Relaxed crystal structures

Hg3CdSe4 (Pmn21), relaxed in HSE06+D3:
{"group": "Pmn2_1", "cell": {"a": 8.583, "b": 7.433, "c": 7.04}, "sites": [["Hg", "2a", 0, 0.1667, 0], ["Hg", "4b", 0.2499, 0.3338, 0.501], ["Cd", "2a", 0, 0.833, 0.5005], ["Se", "2a", 0, 0.1652, 0.6255], ["Se", "2a", 0, 0.8332, 0.1276], ["Se", "4b", 0.2492, 0.6674, 0.626]]}
